Relaxed surfaces of Si2Cl2O3 (P321)

Miller indices refer to the conventional cell with roughly a = 5.0 Å, c = 7.4 Å. A slab's termination, or an adsorbate's site, needn't be the most stable one. Unless it was free, the lattice is the bulk crystal's, which may come from another functional.

A (0001) slab (6 Cl, 9 O and 6 Si atoms), relaxed in r2SCAN+rVV10 with the first 7 atoms held:
21
Lattice="4.9697 0 0 -2.4849 4.3039 0 0 0 33.8992" pbc="T T F"
Cl 2.485 1.435 14.372
Si 2.485 1.435 16.403
O 1.949 0 16.95
O -0.975 1.688 16.95
O 1.51 2.616 16.95
Si 0 2.869 17.496
Cl 0 2.869 19.527
Cl 2.485 1.435 6.854
Si 2.485 1.435 8.873
O 1.991 0 9.414
O -0.995 1.724 9.414
O 1.49 2.58 9.414
Si 0 2.869 9.954
Cl 0 2.869 11.974
Cl 2.485 1.435 21.926
Si 2.485 1.435 23.945
O 1.991 0 24.485
O -0.995 1.724 24.485
O 1.489 2.58 24.485
Si 0 2.869 25.026
Cl 0 2.869 27.045
